Relaxed surfaces of TaIr2Zn (I4/mmm)

Miller indices refer to the conventional cell with roughly a = 4.1 Å, c = 7.1 Å. A slab's termination, or an adsorbate's site, needn't be the most stable one. Unless it was free, the lattice is the bulk crystal's, which may come from another functional.

A (112) slab (14 Ir, 7 Ta and 7 Zn atoms), relaxed in r2SCAN:
28
Lattice="4.5722 0 0 0 5.7864 0 0 0 28.3418" pbc="T T F"
Zn 0.166 2.893 7.162
Ir 2.449 1.514 7.538
Ir 2.449 4.273 7.538
Ta 0.197 0 7.555
Zn 2.711 0 9.665
Ir 0.414 1.46 9.676
Ta 2.729 2.893 9.687
Ir 0.414 4.327 9.676
Ta 0.873 0 11.93
Ir 3.169 1.443 11.93
Zn 0.889 2.893 11.941
Ir 3.169 4.344 11.93
Zn 3.652 0 14.171
Ir 1.366 1.443 14.171
Ta 3.652 2.893 14.171
Ir 1.366 4.343 14.171
Ta 1.859 0 16.412
Ir 4.135 1.443 16.412
Zn 1.842 2.893 16.4
Ir 4.135 4.344 16.412
Zn 0.021 0 18.677
Ir 2.318 1.46 18.665
Ta 0.003 2.893 18.655
Ir 2.318 4.327 18.665
Ta 2.535 0 20.787
Ir 0.283 1.514 20.803
Ir 0.283 4.273 20.803
Zn 2.565 2.893 21.18

A (110) slab (20 Ir, 10 Ta and 10 Zn atoms), relaxed in r2SCAN:
40
Lattice="5.7864 0 0 0 7.0807 0 0 0 29.3661" pbc="T T F"
Ir 1.447 1.77 7.717
Ir 4.34 1.77 7.717
Zn 0 3.744 8.64
Zn 2.893 6.878 8.64
Ta 0 0.083 9.014
Ta 2.893 3.457 9.014
Ir 1.447 5.311 10.235
Ir 4.34 5.311 10.235
Ir 1.447 1.77 10.434
Ir 4.34 1.77 10.434
Ta 0 3.557 11.777
Zn 2.893 3.577 11.826
Zn 0 7.044 11.826
Ta 2.893 7.064 11.777
Ir 1.447 5.311 13.215
Ir 4.34 5.311 13.215
Ir 1.447 1.77 13.258
Ir 4.34 1.77 13.258
Ta 0 0 14.683
Zn 2.893 0 14.683
Zn 0 3.54 14.683
Ta 2.893 3.54 14.683
Ir 1.447 5.311 16.108
Ir 4.34 5.311 16.108
Ir 1.447 1.77 16.151
Ir 4.34 1.77 16.151
Zn 0 0.037 17.54
Zn 2.893 3.504 17.54
Ta 2.893 0.016 17.589
Ta 0 3.524 17.589
Ir 1.447 5.311 18.932
Ir 4.34 5.311 18.932
Ir 1.447 1.77 19.131
Ir 4.34 1.77 19.131
Ta 2.893 3.624 20.352
Ta 0 6.998 20.352
Zn 2.893 0.203 20.726
Zn 0 3.337 20.726
Ir 1.447 5.311 21.649
Ir 4.34 5.311 21.649

A (213) slab (32 Ir, 16 Ta and 16 Zn atoms), relaxed in r2SCAN:
64
Lattice="4.5722 0 0 -0.9106 17.9282 0 0 0 26.4691" pbc="T T F"
Zn 2.07 17.432 7.502
Ir 0.696 0.844 7.981
Ir 2.364 9.942 7.969
Ta 2.964 2.248 8.312
Ta 0.106 11.194 8.348
Zn 2.856 5.126 8.609
Zn 0.037 14.084 8.602
Ir 0.608 3.722 8.663
Ir 2.342 12.711 8.661
Ir 0.522 6.386 9.311
Ir 2.3 15.351 9.252
Ta -0.021 16.772 9.536
Ta 2.791 7.838 9.594
Ir 0.447 9.21 9.941
Ir 3.183 0.286 10.004
Zn 0.887 1.704 10.372
Zn 2.73 10.659 10.385
Ir 3.157 3.121 10.725
Ir 0.425 12.067 10.731
Ta 0.907 4.517 11.068
Ta 2.759 13.473 11.07
Ir 3.158 5.891 11.428
Ir 0.428 14.834 11.422
Zn 0.905 7.293 11.785
Zn 2.735 16.248 11.77
Ir 3.177 8.68 12.126
Ir 0.422 17.634 12.107
Ta 3.621 1.109 12.54
Ta 0.888 10.083 12.517
Ir 1.345 2.514 12.87
Ir 3.182 11.484 12.872
Zn 3.645 3.917 13.231
Zn 0.918 12.893 13.238
Ir 1.38 5.326 13.597
Ir 3.218 14.296 13.6
Ta 0.941 15.701 13.929
Ta 3.674 6.728 13.952
Ir 1.385 8.13 14.343
Ir 3.23 17.104 14.362
Zn 1.828 0.562 14.7
Zn 3.658 9.518 14.684
Ir 4.135 1.977 15.047
Ir 1.404 10.919 15.041
Ta 1.803 3.337 15.399
Ta 3.656 12.294 15.401
Ir 4.138 4.743 15.738
Ir 1.405 13.69 15.744
Zn 1.833 6.151 16.085
Zn 3.675 15.107 16.097
Ir 4.116 7.601 16.528
Ir 1.38 16.524 16.465
Ta 0.011 0.038 16.934
Ta 1.772 8.973 16.876
Ir 2.262 1.459 17.217
Ir 4.04 10.424 17.158
Ir 2.221 4.099 17.808
Ir -0.617 13.088 17.806
Zn -0.047 2.727 17.867
Zn 1.706 11.684 17.86
Ta -0.116 5.616 18.121
Ta 1.599 14.563 18.157
Ir 2.198 6.868 18.5
Ir -0.705 15.966 18.488
Zn 1.582 17.306 18.967

A (114) slab (28 Ir, 14 Ta and 14 Zn atoms), relaxed in r2SCAN:
56
Lattice="5.7864 0 0 0 13.5672 0 0 0 25.4698" pbc="T T F"
Zn 2.893 0.39 7.643
Ta 0 0.458 7.815
Ir 1.419 8.949 8.324
Ir 4.368 8.949 8.324
Ir 1.505 2.447 8.422
Ir 4.282 2.447 8.422
Zn 0 11.115 8.465
Zn 2.893 4.662 8.584
Ta 0 4.553 9.094
Ta 2.893 10.901 9.067
Ir 1.494 6.57 9.718
Ir 4.292 6.57 9.718
Ir 1.443 13.117 9.695
Ir 4.344 13.117 9.695
Ta 0 8.768 10.42
Ta 2.893 1.733 10.482
Zn 0 1.782 10.469
Zn 2.893 8.656 10.547
Ir 1.48 3.967 11.14
Ir 4.307 3.967 11.14
Ir 1.443 10.822 11.312
Ir 4.343 10.822 11.312
Zn 0 6.176 11.858
Ta 2.893 6.162 11.932
Zn 2.893 12.952 12.035
Ta 0 12.942 12.071
Ir 1.448 1.538 12.735
Ir 4.338 1.538 12.735
Ir 1.441 8.321 12.735
Ir 4.346 8.321 12.735
Ta 0 3.701 13.399
Zn 2.893 3.69 13.434
Ta 2.893 10.48 13.538
Zn 0 10.467 13.612
Ir 1.443 5.821 14.158
Ir 4.343 5.821 14.158
Ir 1.48 12.675 14.33
Ir 4.307 12.675 14.33
Zn 2.893 7.987 14.923
Zn 0 1.293 15.001
Ta 2.893 1.342 14.988
Ta 0 7.874 15.05
Ir 1.443 3.526 15.775
Ir 4.344 3.526 15.775
Ir 1.494 10.072 15.751
Ir 4.292 10.072 15.751
Ta 2.893 5.742 16.403
Ta 0 12.09 16.376
Zn 2.893 11.98 16.885
Ir 1.505 0.628 17.048
Ir 4.282 0.628 17.048
Zn 0 5.528 17.005
Ir 1.419 7.694 17.146
Ir 4.368 7.694 17.146
Ta 0 2.617 17.655
Zn 2.893 2.685 17.827
